Relaxed point defects in GeTe2Sr4 (Pnma)

Each is one defect in a periodic cell, named by the atoms that it adds and removes. Nearby atoms may have rearranged, and its site needn't be the most stable one. Unless it was free, the lattice is the bulk crystal's, which may come from another functional.

One Te vacancy (Ge12Sr48Te23), relaxed in r2SCAN+rVV10:
83
Lattice="13.3835 0 0 0 13.903 0 13.3835 13.903 16.4826" pbc="T T T"
Sr 9.065 1.159 0.446
Sr 8.997 5.792 0.456
Sr 8.997 10.428 0.456
Sr 12.416 5.789 1.545
Sr 12.416 10.431 1.545
Te 5.827 5.753 1.62
Te 5.827 10.467 1.62
Sr 12.437 15.062 1.563
Te 1.555 3.465 1.726
Te 1.525 8.11 1.734
Te 1.555 12.755 1.726
Ge 10.276 3.47 2.434
Ge 10.276 12.75 2.434
Ge 10.265 8.11 2.454
Sr 7.053 3.33 3.359
Sr 7.074 8.11 3.385
Sr 7.053 12.89 3.359
Sr 3.434 15.062 3.529
Sr 3.292 5.799 3.585
Sr 3.292 10.421 3.585
Sr 9.977 5.775 4.644
Sr 9.977 10.445 4.644
Sr 9.933 15.062 4.649
Sr 13.746 8.11 4.852
Sr 13.783 12.776 4.856
Sr 13.783 17.347 4.856
Ge 16.941 8.11 5.787
Ge 16.935 12.748 5.761
Ge 16.935 17.375 5.761
Te 8.21 8.11 6.495
Te 8.229 12.703 6.509
Te 8.229 17.42 6.509
Te 12.505 5.782 6.64
Te 12.505 10.438 6.64
Sr 5.757 15.062 6.592
Sr 5.71 5.785 6.675
Sr 5.71 10.435 6.675
Te 12.481 15.062 6.66
Sr 15.676 10.428 7.798
Sr 15.705 15.062 7.787
Sr 15.676 19.695 7.798
Sr 11.067 8.11 8.667
Sr 11.062 12.74 8.667
Sr 11.062 17.383 8.667
Te 14.248 12.75 9.83
Sr 21.037 12.746 9.77
Te 14.248 17.374 9.83
Sr 21.037 17.377 9.77
Te 14.243 22.013 9.831
Sr 21.041 22.013 9.783
Te 18.547 10.429 9.979
Te 18.55 15.062 9.956
Te 18.547 19.694 9.979
Ge 9.794 10.428 10.72
Ge 9.786 15.062 10.722
Ge 9.794 19.695 10.72
Sr 12.976 10.432 11.614
Sr 12.946 15.062 11.597
Sr 12.976 19.691 11.614
Sr 16.778 12.75 11.813
Sr 16.778 17.374 11.813
Sr 16.78 22.013 11.816
Sr 23.442 12.742 12.924
Sr 23.442 17.381 12.924
Sr 23.463 22.013 12.913
Sr 19.718 15.062 13.081
Sr 19.724 19.681 13.096
Sr 19.724 24.345 13.096
Ge 16.526 19.695 14.027
Ge 16.526 24.331 14.027
Ge 16.556 15.062 14.053
Te 25.253 15.062 14.743
Te 25.253 19.695 14.742
Te 25.253 24.331 14.742
Sr 14.359 12.747 14.921
Sr 14.359 17.376 14.921
Sr 14.373 22.013 14.924
Te 20.944 22.013 14.912
Te 20.924 12.779 14.974
Te 20.924 17.344 14.974
Sr 17.748 17.423 16.013
Sr 17.748 26.603 16.013
Sr 17.787 22.013 16.061
